Relaxed crystal structures

Ge2SiP4 (P-3m1), relaxed in r2SCAN+rVV10:
{"group": "P-3m1", "cell": {"a": 3.641, "c": 11.919}, "sites": [["Ge", "2d", "1/3", "2/3", 0.3776], ["Si", "1a", 0, 0, 0], ["P", "2d", "1/3", "2/3", 0.7203], ["P", "2d", "1/3", "2/3", 0.9024]]}

Ge2SiP4 (P-42m), relaxed in r2SCAN+rVV10:
{"group": "P-42m", "cell": {"a": 5.188, "c": 5.093}, "sites": [["Si", "1a", 0, 0, 0], ["Ge", "2f", 0.5, 0, 0.5], ["P", "4n", 0.2727, 0.2727, 0.2145]]}

Ge2SiP4 (C2/m), relaxed in r2SCAN+rVV10:
{"group": "C2/m", "cell": {"a": 14.855, "b": 3.536, "c": 12.564, "beta": 112.78}, "sites": [["Ge", "4i", 0.3611, 0, 0.1465], ["Ge", "4i", 0.186, 0, 0.1026], ["Si", "4i", 0.8178, 0, 0.3494], ["P", "4i", 0.6626, 0, 0.2098], ["P", "4i", 0.4146, 0, 0.3481], ["P", "4i", 0.9309, 0, 0.0863], ["P", "4i", 0.8048, 0, 0.5242]]}

Ge2SiP4 (I-4), relaxed in r2SCAN+rVV10:
{"group": "I-4", "cell": {"a": 5.157, "c": 10.426}, "sites": [["Si", "2a", 0, 0, 0], ["Ge", "2b", 0, 0, 0.5], ["Ge", "2c", 0, 0.5, 0.25], ["P", "8g", 0.268, 0.2183, 0.135]]}

Ge2SiP4 (I-42m), relaxed in r2SCAN+rVV10:
{"group": "I-42m", "cell": {"a": 5.217, "c": 10.219}, "sites": [["Si", "2a", 0, 0, 0], ["Ge", "4d", 0, 0.5, 0.25], ["P", "8i", 0.267, 0.267, 0.109]]}

Ge2SiP4 (P2/m), relaxed in r2SCAN+rVV10:
{"group": "P2/m", "cell": {"a": 23.548, "b": 3.542, "c": 8.184, "beta": 113.54}, "sites": [["Ge", "2m", 1.0014, 0, 0.1561], ["Ge", "2n", 0.1418, 0.5, 0.307], ["Ge", "2n", 0.1396, 0.5, 0.0086], ["Ge", "2m", 0.4626, 0, 0.0677], ["Si", "2m", 0.2641, 0, 0.3021], ["Si", "2n", 0.3809, 0.5, 0.229], ["P", "2m", 0.0985, 0, 0.3996], ["P", "2n", 0.0459, 0.5, 0.761], ["P", "2n", 0.2492, 0.5, 0.4564], ["P", "2m", 0.2027, 0, 0.0002], ["P", "2m", 0.3677, 0, 0.3819], ["P", "2n", 0.318, 0.5, 0.9352], ["P", "2n", 0.4813, 0.5, 0.2659], ["P", "2m", 0.3598, 0, 0.847]]}

Ge2SiP4 (Pnma), relaxed in r2SCAN+rVV10:
{"group": "Pnma", "cell": {"a": 13.298, "b": 3.541, "c": 12.607}, "sites": [["Ge", "4c", 0.1125, 0.25, 0.0956], ["Ge", "4c", 0.9309, 0.25, 0.1307], ["Si", "4c", 0.9355, 0.25, 0.6821], ["P", "4c", 0.0946, 0.25, 0.7519], ["P", "4c", 0.1633, 0.25, 0.2729], ["P", "4c", 0.812, 0.25, 0.9938], ["P", "4c", 0.9439, 0.25, 0.5021]]}

Ge2SiP4 (Pbam), relaxed in r2SCAN+rVV10:
{"group": "Pbam", "cell": {"a": 14.74, "b": 23.511, "c": 3.544}, "sites": [["Ge", "4g", 0.0791, 0.9799, 0], ["Ge", "4h", 0.1582, 0.0998, 0.5], ["Ge", "4h", 0.0064, 0.1391, 0.5], ["Ge", "4g", 0.0352, 0.4533, 0], ["Si", "4g", 0.1551, 0.2229, 0], ["Si", "4h", 0.1198, 0.3498, 0.5], ["P", "4g", 0.2037, 0.0431, 0], ["P", "4h", 0.8804, 0.0796, 0.5], ["P", "4h", 0.2338, 0.187, 0.5], ["P", "4g", 0.0015, 0.2035, 0], ["P", "4g", 0.1977, 0.3153, 0], ["P", "4h", 0.9705, 0.3261, 0.5], ["P", "4h", 0.1363, 0.4453, 0.5], ["P", "4g", 0.9244, 0.3799, 0]]}

Ge2SiP4 (Pnnm), relaxed in r2SCAN+rVV10:
{"group": "Pnnm", "cell": {"a": 13.725, "b": 25.439, "c": 3.538}, "sites": [["Ge", "4g", 0.0045, 0.048, 0], ["Ge", "4g", 0.3416, 0.6274, 0], ["Ge", "4g", 0.5056, 0.6598, 0], ["Ge", "4g", 0.038, 0.4567, 0], ["Si", "4g", 0.1489, 0.2385, 0], ["Si", "4g", 0.3822, 0.8584, 0], ["P", "4g", 0.5911, 0.5802, 0], ["P", "4g", 0.1753, 0.0692, 0], ["P", "4g", 0.2619, 0.708, 0], ["P", "4g", -0.0175, 0.2192, 0], ["P", "4g", 0.1969, 0.3237, 0], ["P", "4g", 0.5438, 0.8409, 0], ["P", "4g", 0.3539, 0.9461, 0], ["P", "4g", 0.913, 0.3922, 0]]}

Si3P4 (Pnma), relaxed in r2SCAN+rVV10:
{"group": "Pnma", "cell": {"a": 13.338, "b": 3.486, "c": 12.413}, "sites": [["Si", "4c", 0.1087, 0.25, 0.0948], ["Si", "4c", 0.9357, 0.25, 0.1287], ["Si", "4c", 0.9352, 0.25, 0.6852], ["P", "4c", 0.0925, 0.25, 0.759], ["P", "4c", 0.1637, 0.25, 0.2672], ["P", "4c", 0.8217, 0.25, 0.9937], ["P", "4c", 0.9437, 0.25, 0.5024]]}

Ge2SiP4 (Pnma), relaxed in r2SCAN+rVV10:
{"group": "Pnma", "cell": {"a": 13.648, "b": 3.526, "c": 13.225}, "sites": [["Ge", "4c", 0.0934, 0.25, 0.1099], ["Ge", "4c", 0.9134, 0.25, 0.1097], ["Si", "4c", 0.989, 0.25, 0.6902], ["P", "4c", 0.1302, 0.25, 0.7846], ["P", "4c", 0.1139, 0.25, 0.2855], ["P", "4c", 0.8201, 0.25, 0.9615], ["P", "4c", 0.0475, 0.25, 0.5277]]}

Ge2SiP4 (R-3), relaxed in r2SCAN+rVV10:
{"group": "R-3", "cell": {"a": 8.18, "c": 26.533}, "sites": [["Ge", "6c", 0, 0, 0.2043], ["Ge", "18f", 0.0035, 0.4938, 0.2086], ["Si", "3a", 0, 0, 0], ["Si", "9e", 0.5, 0, 0], ["P", "6c", 0, 0, 0.3526], ["P", "6c", 0, 0, 0.4335], ["P", "18f", 0.0218, 0.7621, 0.9511], ["P", "18f", 0.0231, 0.7652, 0.7424]]}
